Relaxed surfaces of ZnMoN2 (P63mc)

Miller indices refer to the conventional cell with roughly a = 2.9 Å, c = 11.4 Å. A slab's termination, or an adsorbate's site, needn't be the most stable one. Unless it was free, the lattice is the bulk crystal's, which may come from another functional.

A (0001) slab (2 Mo, 4 N and 2 Zn atoms), relaxed in r2SCAN+rVV10 with the first 3 atoms held:
8
Lattice="2.9071 0 0 -1.4536 2.5176 0 0 0 24.6942" pbc="T T F"
Zn 1.454 0.839 11.707
N 0 1.678 12.987
Mo 1.454 0.839 14.32
N 1.454 0.839 7.508
Mo 0 1.678 8.564
N 1.454 0.839 9.841
N 0 1.678 15.504
Zn 0 1.678 17.462

A (10-10) slab (10 Mo, 20 N and 10 Zn atoms), relaxed in r2SCAN+rVV10 with the first 16 atoms held:
40
Lattice="2.9071 0 0 0 11.3941 0 0 0 25.4897" pbc="T T F"
N 1.454 1.28 10.647
N 1.454 3.825 10.647
Zn 1.454 5.697 10.647
Mo 1.454 8.31 10.647
Zn 1.454 0 12.325
Mo 1.454 2.613 12.325
N 1.454 6.977 12.325
N 1.454 9.522 12.325
N 0 1.28 13.164
N 0 3.825 13.164
Zn 0 5.697 13.164
Mo 0 8.31 13.164
Zn 0 0 14.843
Mo 0 2.613 14.843
N 0 6.977 14.843
N 0 9.522 14.843
Zn 1.454 11.224 6.847
N 1.454 9.418 7.334
Mo 1.454 2.424 7.383
N 1.454 6.9 7.429
Zn 0 5.607 7.777
N 0 3.7 7.996
Mo 0 8.257 8.081
N 0 1.204 8.163
Zn 0 11.344 9.695
Mo 0 2.621 9.813
N 0 9.476 9.79
N 0 7.006 9.853
N 1.454 1.309 15.636
N 1.454 3.779 15.699
Mo 1.454 8.318 15.677
Zn 1.454 5.647 15.795
N 1.454 6.901 17.326
Mo 1.454 2.56 17.409
N 1.454 9.397 17.494
Zn 1.454 11.304 17.713
N 0 1.203 18.06
Mo 0 8.121 18.107
N 0 3.721 18.156
Zn 0 5.527 18.643

A (10-10) slab (10 Mo, 20 N and 10 Zn atoms), relaxed in r2SCAN+rVV10 with the first 16 atoms held:
40
Lattice="2.9071 0 0 0 11.3941 0 0 0 25.4897" pbc="T T F"
N 1.454 1.28 10.647
N 1.454 3.825 10.647
Zn 1.454 5.697 10.647
Mo 1.454 8.31 10.647
Zn 1.454 0 12.325
Mo 1.454 2.613 12.325
N 1.454 6.977 12.325
N 1.454 9.522 12.325
N 0 1.28 13.164
N 0 3.825 13.164
Zn 0 5.697 13.164
Mo 0 8.31 13.164
Zn 0 0 14.843
Mo 0 2.613 14.843
N 0 6.977 14.843
N 0 9.522 14.843
Zn 1.454 11.184 6.714
N 1.454 9.403 7.317
Mo 1.454 2.372 7.395
N 1.454 6.889 7.429
Zn 0 5.59 7.766
N 0 3.675 7.952
Mo 0 8.249 8.08
N 0 1.201 8.202
Zn 0 11.33 9.691
Mo 0 2.618 9.818
N 0 9.471 9.794
N 0 7.004 9.852
N 1.454 1.307 15.637
N 1.454 3.773 15.696
Mo 1.454 8.315 15.672
Zn 1.454 5.633 15.799
N 1.454 6.898 17.287
Mo 1.454 2.552 17.409
N 1.454 9.372 17.538
Zn 1.454 11.288 17.723
N 0 1.192 18.061
Mo 0 8.069 18.094
N 0 3.706 18.173
Zn 0 5.487 18.776

A (0001) slab (2 Mo, 4 N and 2 Zn atoms), relaxed in r2SCAN+rVV10 with the first 4 atoms held:
8
Lattice="2.9071 0 0 -1.4536 2.5176 0 0 0 24.1022" pbc="T T F"
Mo 0 1.678 9.903
N 1.454 0.839 11.115
Zn 1.454 0.839 12.987
N 0 1.678 14.267
Zn 0 1.678 7.189
N 1.454 0.839 8.629
Mo 1.454 0.839 15.659
N 0 1.678 16.73

A (10-13) slab (20 Mo, 40 N and 20 Zn atoms), relaxed in r2SCAN+rVV10 with the first 28 atoms held:
80
Lattice="5.8142 0 0 1.4536 13.6701 0 0 0 25.0723" pbc="T T F"
Zn 1.454 9.033 10.772
Zn 4.361 9.033 10.772
N 1.454 13.149 11.487
N 4.361 13.149 11.487
N 2.907 6.082 11.837
N 5.814 6.082 11.837
Mo 1.454 4.608 11.867
Mo 4.361 4.608 11.867
N 2.907 9.637 12.179
N 5.814 9.637 12.179
Mo 1.454 11.212 12.216
Mo 4.361 11.212 12.216
Zn 2.907 1.039 12.521
Zn 5.814 1.039 12.521
N 1.454 2.57 12.529
N 4.361 2.57 12.529
Zn 2.907 7.642 12.871
Zn 5.814 7.642 12.871
N 2.907 11.758 13.585
N 5.814 11.758 13.585
N 1.454 4.691 13.935
N 4.361 4.691 13.935
Mo 2.907 3.217 13.965
Mo 5.814 3.217 13.965
N 1.454 8.246 14.278
N 4.361 8.246 14.278
Mo 2.907 9.821 14.315
Mo 5.814 9.821 14.315
N 5.815 2.07 7.297
N 2.91 8.793 7.629
N 5.812 8.833 7.717
Zn 5.817 3.962 7.791
Mo 1.434 7.494 7.894
Mo 4.381 7.489 7.891
Zn 2.908 3.779 7.975
N 2.941 12.63 7.985
N 5.779 12.638 7.991
Mo 5.814 0.467 8.128
Zn 2.929 10.658 8.13
Mo 2.909 0.366 8.178
N 4.374 5.445 8.248
N 1.441 5.45 8.247
Zn 5.797 10.668 8.269
N 1.455 0.863 9.517
N 4.359 0.871 9.518
Mo 2.907 5.938 9.748
Mo 5.814 5.935 9.758
N 1.451 7.439 9.816
N 4.363 7.438 9.815
N 1.45 11.036 10.059
N 4.363 11.033 10.059
Mo 2.899 12.569 10.129
Mo 5.821 12.582 10.138
Zn 1.462 2.549 10.289
Zn 4.353 2.554 10.291
N 5.815 3.964 10.434
N 2.906 3.986 10.452
N 2.907 1.177 14.567
N 5.814 1.178 14.564
Zn 2.909 13.266 14.61
Zn 5.812 13.269 14.607
Zn 1.434 6.308 14.88
Zn 4.382 6.308 14.881
N 1.44 10.376 15.706
N 4.374 10.378 15.706
Mo 1.446 1.676 15.985
Mo 4.368 1.673 15.985
N 2.905 3.094 16.224
N 5.816 3.158 16.206
N 2.907 6.705 16.205
Mo 1.521 8.44 16.422
Mo 4.292 8.441 16.422
N 5.814 6.943 16.518
Zn 1.451 12.138 16.607
Zn 4.364 12.14 16.61
Zn 2.906 4.894 16.697
Zn 5.816 5.001 16.709
N 2.907 13.473 16.661
N 5.815 13.498 16.678
N 2.907 8.87 17.627

A (10-12) slab (10 Mo, 20 N and 10 Zn atoms), relaxed in r2SCAN+rVV10 with the first 16 atoms held:
40
Lattice="2.9071 0 0 0 12.4571 0 0 0 25.8052" pbc="T T F"
Zn 1.454 10.083 10.839
N 1.454 1.803 10.85
N 0 5.025 11.357
Zn 1.454 3.515 11.607
Mo 1.454 0.016 11.896
N 0 10.914 12.124
N 0 7.353 12.385
Mo 1.454 5.905 12.663
Zn 0 9.065 13.142
N 0 0.785 13.153
N 1.454 4.007 13.659
Zn 0 2.497 13.91
Mo 0 11.455 14.198
N 1.454 9.896 14.427
N 1.454 6.335 14.688
Mo 0 4.888 14.966
Mo 1.454 1.913 7.364
N 0 0.534 7.523
N 0 9.294 7.819
Zn 0 11.158 8.133
Mo 1.454 8.043 8.259
N 0 2.849 8.445
Zn 0 4.67 8.97
N 1.454 6.107 8.983
Mo 0 1.02 9.61
N 1.454 11.944 9.825
N 1.454 8.355 10.168
Mo 0 6.876 10.384
Zn 1.454 8.108 15.383
N 1.454 12.188 15.434
N 0 2.967 15.894
Zn 1.454 1.398 16.217
Mo 1.454 10.48 16.605
N 0 8.833 16.727
Mo 1.454 3.707 17.205
N 0 5.182 17.195
Zn 0 7.054 17.392
N 0 11.331 17.713
N 1.454 2.046 18.219
Zn 0 0.696 18.376

A (10-15) slab (14 Mo, 28 N and 14 Zn atoms), relaxed in r2SCAN+rVV10 with the first 22 atoms held:
56
Lattice="2.9071 0 0 1.4536 16.9791 0 0 0 26.3024" pbc="T T F"
Mo 1.454 6.199 10.813
Zn 1.454 10.757 10.846
N 2.907 16.435 10.867
N 1.454 4.06 10.951
N 2.907 7.634 11.148
Mo 2.907 14.377 11.094
Zn 1.454 0.712 12.254
N 2.907 10.994 12.359
Mo 2.907 4.332 12.502
Zn 2.907 8.891 12.536
N 2.907 2.193 12.64
N 1.454 14.569 12.556
N 1.454 5.768 12.838
Mo 1.454 12.511 12.784
Zn 1.454 15.825 13.944
N 1.454 9.127 14.048
Mo 1.454 2.466 14.192
Zn 1.454 7.024 14.225
N 2.907 12.702 14.246
N 1.454 0.327 14.33
N 2.907 3.901 14.527
Mo 2.907 10.644 14.473
Zn 2.907 15.54 6.987
N 1.453 16.91 7.265
N 1.454 3.077 7.542
N 1.454 8.052 7.608
Mo 1.454 9.95 7.692
N 2.907 11.27 7.824
Mo 1.454 1.355 7.875
Zn 1.454 4.749 8.45
Zn 2.907 12.861 8.877
N 2.907 14.823 8.969
Mo 2.907 8.026 9.086
N 2.907 1.335 9.324
N 2.907 5.942 9.26
Mo 1.454 16.25 9.432
N 1.454 9.465 9.555
Zn 2.907 2.724 10.522
N 1.454 12.876 10.654
N 2.907 7.273 15.734
Zn 2.907 5.2 15.847
Mo 2.907 0.608 15.882
N 1.453 10.843 15.922
Zn 2.913 13.634 15.851
N 1.454 15.42 15.932
Mo 1.454 8.819 16.164
N 1.454 2.026 16.251
Zn 1.454 3.516 17.34
Mo 2.908 15.733 17.434
N 1.454 5.407 17.503
Mo 2.907 6.942 17.709
N 2.907 8.899 17.686
N 2.91 13.842 17.845
N 1.454 16.942 17.887
Zn 1.457 12.61 18.271
Zn 2.912 10.654 18.419

A (20-25) slab (20 Mo, 40 N and 20 Zn atoms), relaxed in r2SCAN+rVV10 with the first 27 atoms held:
80
Lattice="2.9071 0 0 1.4536 26.034 0 0 0 25.6207" pbc="T T F"
N 1.454 1.319 10.814
Mo 2.907 6.463 10.779
Zn 1.454 9.568 11.536
N 2.907 4.484 11.604
Zn 1.454 2.958 11.719
N 1.454 20.338 11.733
Mo 2.907 25.481 11.698
N 1.454 23.908 11.787
N 1.454 13.728 11.916
Mo 2.907 18.871 11.881
Zn 1.454 21.976 12.638
N 2.907 16.892 12.706
N 2.907 6.712 12.834
Mo 1.454 11.855 12.799
Zn 1.454 15.366 12.821
N 2.907 10.282 12.889
N 2.907 0.102 13.018
Mo 1.454 5.245 12.983
Zn 2.907 8.35 13.74
N 1.454 3.267 13.807
Zn 2.907 1.741 13.923
N 2.907 19.12 13.936
Mo 1.454 24.264 13.901
N 2.907 22.691 13.991
N 2.907 12.51 14.12
Mo 1.454 17.654 14.085
Zn 2.907 20.759 14.841
N 1.454 22.683 7.34
N 2.907 0.389 7.387
Mo 1.454 1.781 7.36
N 1.454 16.005 7.632
Mo 2.907 21.384 7.696
Zn 1.454 24.533 7.721
Zn 1.454 17.886 7.941
N 2.907 19.376 8.207
N 2.907 9.171 8.443
N 2.907 12.998 8.424
N 2.907 2.605 8.531
Mo 1.454 14.458 8.531
Mo 1.454 7.865 8.793
Zn 2.907 11.066 8.77
Zn 2.907 4.388 9.192
N 1.454 5.844 9.304
Mo 2.907 0.666 9.506
N 2.907 21.542 9.61
N 2.907 25.167 9.574
Mo 1.454 20.026 9.682
N 2.907 14.964 9.887
Zn 2.907 23.282 10.344
Zn 2.907 16.689 10.525
N 1.454 18.124 10.511
Mo 2.907 13.042 10.623
N 1.454 7.934 10.713
N 1.454 11.51 10.671
N 1.454 15.671 14.85
N 1.454 9.125 15.033
Mo 2.907 10.687 15.008
Zn 2.907 14.11 14.996
N 1.454 5.459 15.088
Mo 2.907 4.008 15.201
N 2.907 24.864 15.198
N 2.907 1.985 15.931
Zn 1.454 0.396 16.14
Mo 2.907 16.282 16.227
N 1.454 21.4 16.194
Mo 2.907 23.057 16.204
N 1.454 11.301 16.434
N 1.454 17.742 16.362
Zn 1.454 6.657 16.585
Zn 1.454 19.584 16.752
Mo 1.454 9.337 16.962
Zn 1.454 13.152 17.09
N 2.907 14.499 17.057
N 2.907 7.939 17.244
Mo 1.454 2.618 17.289
N 2.907 4.034 17.35
N 1.454 23.799 17.387
N 1.454 0.865 18.162
Zn 1.454 25.547 18.216
Zn 2.907 5.507 18.75

A (20-25) slab (20 Mo, 40 N and 20 Zn atoms), relaxed in r2SCAN+rVV10 with the first 27 atoms held:
80
Lattice="2.9071 0 0 1.4536 26.034 0 0 0 25.6207" pbc="T T F"
N 1.454 1.319 10.814
Mo 2.907 6.463 10.779
Zn 1.454 9.568 11.536
N 2.907 4.484 11.604
Zn 1.454 2.958 11.719
N 1.454 20.338 11.733
Mo 2.907 25.481 11.698
N 1.454 23.908 11.787
N 1.454 13.728 11.916
Mo 2.907 18.871 11.881
Zn 1.454 21.976 12.638
N 2.907 16.892 12.706
N 2.907 6.712 12.834
Mo 1.454 11.855 12.799
Zn 1.454 15.366 12.821
N 2.907 10.282 12.889
N 2.907 0.102 13.018
Mo 1.454 5.245 12.983
Zn 2.907 8.35 13.74
N 1.454 3.267 13.807
Zn 2.907 1.741 13.923
N 2.907 19.12 13.936
Mo 1.454 24.264 13.901
N 2.907 22.691 13.991
N 2.907 12.51 14.12
Mo 1.454 17.654 14.085
Zn 2.907 20.759 14.841
N 1.454 22.676 7.343
N 2.907 0.381 7.383
Mo 1.454 1.773 7.359
N 1.454 16.008 7.632
Mo 2.907 21.384 7.682
Zn 1.454 24.524 7.754
Zn 1.454 17.889 7.944
N 2.907 19.377 8.21
N 2.907 9.166 8.446
N 2.907 12.995 8.427
N 2.907 2.606 8.523
Mo 1.454 14.455 8.531
Mo 1.454 7.864 8.781
Zn 2.907 11.058 8.799
Zn 2.907 4.388 9.194
N 1.454 5.845 9.309
Mo 2.907 0.665 9.506
N 2.907 21.542 9.604
N 2.907 25.163 9.573
Mo 1.454 20.027 9.681
N 2.907 14.965 9.884
Zn 2.907 23.274 10.351
Zn 2.907 16.689 10.525
N 1.454 18.124 10.512
Mo 2.907 13.044 10.623
N 1.454 7.935 10.707
N 1.454 11.508 10.668
N 1.454 15.673 14.851
N 1.454 9.124 15.039
Mo 2.907 10.689 15.008
Zn 2.907 14.111 14.996
N 1.454 5.459 15.09
Mo 2.907 4.006 15.205
N 2.907 24.862 15.198
N 2.907 1.98 15.929
Zn 1.454 0.392 16.141
Mo 2.907 16.282 16.227
N 1.454 21.4 16.195
Mo 2.907 23.055 16.204
N 1.454 11.308 16.425
N 1.454 17.741 16.357
Zn 1.454 6.686 16.555
Zn 1.454 19.582 16.747
Mo 1.454 9.35 16.969
Zn 1.454 13.155 17.092
N 2.907 14.495 17.058
N 2.907 7.955 17.248
Mo 1.454 2.607 17.288
N 2.907 4.019 17.362
N 1.454 23.796 17.387
N 1.454 0.855 18.166
Zn 1.454 25.542 18.22
Zn 2.907 5.553 18.684

A (10-15) slab (42 Mo, 84 N and 42 Zn atoms), relaxed in r2SCAN+rVV10 with the first 66 atoms held:
168
Lattice="8.7213 0 0 1.4536 16.9791 0 0 0 26.3024" pbc="T T F"
Mo 1.454 6.199 10.813
Mo 4.361 6.199 10.813
Mo 7.268 6.199 10.813
Zn 1.454 10.757 10.846
Zn 4.361 10.757 10.846
Zn 7.268 10.757 10.846
N 2.907 16.435 10.867
N 5.814 16.435 10.867
N 8.721 16.435 10.867
N 1.454 4.06 10.951
N 4.361 4.06 10.951
N 7.268 4.06 10.951
N 2.907 7.634 11.148
N 5.814 7.634 11.148
N 8.721 7.634 11.148
Mo 2.907 14.377 11.094
Mo 5.814 14.377 11.094
Mo 8.721 14.377 11.094
Zn 1.454 0.712 12.254
Zn 4.361 0.712 12.254
Zn 7.268 0.712 12.254
N 2.907 10.994 12.359
N 5.814 10.994 12.359
N 8.721 10.994 12.359
Mo 2.907 4.332 12.502
Mo 5.814 4.332 12.502
Mo 8.721 4.332 12.502
Zn 2.907 8.891 12.536
Zn 5.814 8.891 12.536
Zn 8.721 8.891 12.536
N 2.907 2.193 12.64
N 5.814 2.193 12.64
N 8.721 2.193 12.64
N 1.454 14.569 12.556
N 4.361 14.569 12.556
N 7.268 14.569 12.556
N 1.454 5.768 12.838
N 4.361 5.768 12.838
N 7.268 5.768 12.838
Mo 1.454 12.511 12.784
Mo 4.361 12.511 12.784
Mo 7.268 12.511 12.784
Zn 1.454 15.825 13.944
Zn 4.361 15.825 13.944
Zn 7.268 15.825 13.944
N 1.454 9.127 14.048
N 4.361 9.127 14.048
N 7.268 9.127 14.048
Mo 1.454 2.466 14.192
Mo 4.361 2.466 14.192
Mo 7.268 2.466 14.192
Zn 1.454 7.024 14.225
Zn 4.361 7.024 14.225
Zn 7.268 7.024 14.225
N 2.907 12.702 14.246
N 5.814 12.702 14.246
N 8.721 12.702 14.246
N 1.454 0.327 14.33
N 4.361 0.327 14.33
N 7.268 0.327 14.33
N 2.907 3.901 14.527
N 5.814 3.901 14.527
N 8.721 3.901 14.527
Mo 2.907 10.644 14.473
Mo 5.814 10.644 14.473
Mo 8.721 10.644 14.473
Zn 2.904 15.536 6.987
Zn 5.814 15.54 6.991
Zn 8.725 15.535 6.987
N 1.454 16.91 7.271
N 4.359 16.906 7.271
N 7.269 16.905 7.27
N 4.357 3.075 7.549
N 7.272 3.075 7.549
N 1.453 3.08 7.562
N 4.38 8.021 7.611
N 7.248 8.022 7.611
N 1.453 8.186 7.579
Mo 4.431 9.909 7.66
Mo 7.197 9.909 7.661
Mo 1.454 10.132 7.737
N 2.962 11.276 7.754
N 8.667 11.276 7.754
Mo 1.453 1.354 7.881
Mo 4.361 1.353 7.878
Mo 7.268 1.353 7.878
N 5.814 11.278 7.903
Zn 1.453 4.743 8.478
Zn 4.362 4.744 8.463
Zn 7.266 4.744 8.462
Zn 2.936 12.844 8.891
Zn 8.692 12.844 8.892
Zn 5.814 12.862 8.919
N 2.909 14.815 8.962
N 5.814 14.823 8.965
N 8.72 14.815 8.962
Mo 2.898 8.038 9.07
Mo 5.814 8.01 9.103
Mo 8.731 8.038 9.07
N 2.908 1.333 9.328
N 5.814 1.334 9.327
N 8.721 1.332 9.329
N 5.814 5.932 9.262
N 2.904 5.963 9.261
N 8.725 5.963 9.261
Mo 1.454 16.245 9.43
Mo 4.36 16.248 9.432
Mo 7.268 16.248 9.433
N 4.359 9.45 9.549
N 7.269 9.45 9.549
N 1.454 9.49 9.559
Zn 2.908 2.714 10.537
Zn 5.815 2.718 10.533
Zn 8.72 2.714 10.537
N 1.454 12.874 10.643
N 4.356 12.874 10.653
N 7.273 12.874 10.652
N 2.898 7.295 15.659
N 5.814 7.325 15.676
N 8.73 7.295 15.658
Mo 2.903 0.624 15.83
Mo 8.729 0.597 15.837
Zn 8.71 13.747 15.807
Mo 5.811 0.657 15.905
N 1.455 10.823 15.915
N 4.358 10.851 15.92
N 7.27 10.852 15.92
Zn 2.855 13.595 15.874
Zn 5.827 13.59 15.873
N 4.354 15.46 15.934
N 1.469 15.436 15.965
N 7.263 15.468 15.967
Zn 5.812 4.869 16.093
Mo 1.454 8.796 16.147
Mo 4.368 8.82 16.144
Mo 7.26 8.819 16.144
N 1.449 2.024 16.203
N 4.323 2.067 16.244
N 7.313 2.06 16.251
Zn 3.364 3.998 16.453
Zn 8.251 3.979 16.458
N 4.354 5.513 17.34
N 7.273 5.508 17.339
Mo 2.972 15.723 17.406
Mo 5.733 15.735 17.424
Mo 8.725 15.797 17.488
Mo 2.911 6.822 17.559
Mo 8.714 6.818 17.556
Mo 5.814 6.944 17.609
N 2.917 8.798 17.677
N 8.711 8.793 17.678
N 5.814 8.901 17.668
N 5.797 13.847 17.846
N 8.718 13.883 17.838
N 0.026 0.087 17.929
N 2.903 0.14 17.932
N 2.893 13.853 17.862
N 7.264 16.886 17.965
Zn 2.931 2.125 18.099
Zn 8.735 2.094 18.095
Zn 1.419 12.597 18.243
Zn 7.293 12.593 18.168
Zn 4.34 12.607 18.302
Zn 2.879 10.59 18.353
Zn 8.728 10.579 18.356
Zn 5.815 10.655 18.378
Zn 1.443 4.053 18.542
N 1.452 6.001 18.593

A (11-20) slab (32 Mo, 64 N and 32 Zn atoms), relaxed in r2SCAN+rVV10:
128
Lattice="5.0353 0 0 0 22.7883 0 0 0 26.2084" pbc="T T F"
N 3.192 12.669 7.42
Mo 1.942 13.96 7.442
N 3.289 15.309 7.386
N 1.755 18.55 7.375
Zn 3.089 17.157 7.497
N 1.651 21.365 7.479
Mo 2.944 20.071 7.565
Zn 2.523 0.573 7.716
Zn 4.852 22.485 7.923
Zn 4.227 11.382 8.408
Zn 0.358 5.33 8.538
N 0.809 3.565 8.562
N 4.366 6.882 8.656
N 4.3 9.537 8.664
N 0.769 12.783 8.744
N 0.814 15.255 8.743
Zn 0.777 17.147 8.661
N 0.883 1.067 8.83
Mo 4.349 2.359 8.811
Mo 0.657 8.309 8.797
Mo 4.212 14.075 8.782
N 4.158 18.407 8.781
Mo 0.714 19.758 8.854
N 4.128 20.94 8.936
Zn 3.254 5.651 9.952
Zn 1.684 11.414 9.976
Mo 1.75 2.552 10.117
N 3.401 3.741 10.072
N 1.704 6.988 10.099
Mo 3.302 8.301 10.063
N 1.67 9.52 10.124
N 3.333 12.72 10.208
Mo 1.648 14.033 10.242
N 3.364 1.226 10.252
N 3.343 15.221 10.257
Zn 3.324 17.098 10.269
N 1.604 18.37 10.265
Mo 3.308 19.692 10.325
Zn 1.675 22.72 10.296
N 1.601 20.856 10.35
Zn 0.801 5.669 11.474
N 4.161 6.965 11.531
N 4.15 9.489 11.543
Zn 4.187 11.377 11.549
Mo 4.202 2.59 11.621
N 0.873 3.785 11.568
Mo 0.827 8.29 11.566
N 0.833 12.674 11.649
Zn 4.191 22.756 11.604
N 0.857 1.268 11.658
Mo 4.19 13.999 11.69
N 0.83 15.214 11.706
Zn 0.806 17.078 11.725
N 4.137 18.341 11.748
Mo 0.781 19.665 11.768
N 4.146 20.886 11.783
Zn 3.327 5.676 12.948
N 1.634 6.948 12.999
Mo 3.312 8.281 12.994
N 1.636 9.497 13.014
Zn 1.678 11.379 13.037
N 3.359 1.27 13.102
Mo 1.685 2.599 13.067
N 3.36 3.81 13.055
N 3.359 12.664 13.106
Mo 1.685 13.993 13.142
N 3.36 15.204 13.153
N 1.634 18.342 13.209
Mo 3.312 19.675 13.214
N 1.636 20.891 13.194
Zn 1.678 22.773 13.171
Zn 3.327 17.07 13.26
Mo 0.781 8.271 14.44
N 4.146 9.492 14.425
Mo 4.19 2.605 14.518
N 0.83 3.82 14.503
Zn 0.806 5.684 14.484
N 4.137 6.947 14.46
N 0.833 1.28 14.56
Zn 4.191 11.361 14.604
N 0.857 12.663 14.551
Mo 4.202 13.984 14.588
N 0.873 15.179 14.641
Mo 0.827 19.684 14.642
Zn 0.801 17.063 14.734
N 4.161 18.359 14.678
N 4.15 20.884 14.665
Zn 4.187 22.771 14.659
Zn 3.324 5.704 15.94
N 1.604 6.976 15.943
Mo 3.308 8.297 15.883
N 1.601 9.462 15.858
Zn 1.675 11.326 15.912
N 3.333 1.326 16.001
Mo 1.648 2.639 15.966
N 3.343 3.827 15.952
N 3.364 12.62 15.956
Mo 1.75 13.946 16.092
N 3.401 15.136 16.136
N 1.704 18.382 16.109
Mo 3.302 19.695 16.145
N 1.67 20.914 16.084
Zn 1.684 0.02 16.232
Zn 3.254 17.045 16.256
N 4.128 9.546 17.273
Mo 4.212 2.681 17.427
N 4.158 7.013 17.428
Mo 0.714 8.364 17.355
N 0.883 12.461 17.378
Mo 4.349 13.753 17.397
Mo 0.657 19.703 17.412
N 0.769 1.389 17.464
N 0.814 3.861 17.465
Zn 0.777 5.753 17.547
N 4.3 20.932 17.544
N 0.809 14.959 17.646
N 4.366 18.277 17.553
Zn 0.358 16.724 17.67
Zn 4.227 22.776 17.8
Zn 4.852 11.091 18.286
Zn 2.523 11.967 18.492
Mo 2.944 8.677 18.643
Zn 3.089 5.762 18.711
N 1.651 9.971 18.73
N 3.192 1.274 18.789
Mo 1.942 2.566 18.766
N 3.289 3.915 18.822
N 1.755 7.156 18.833
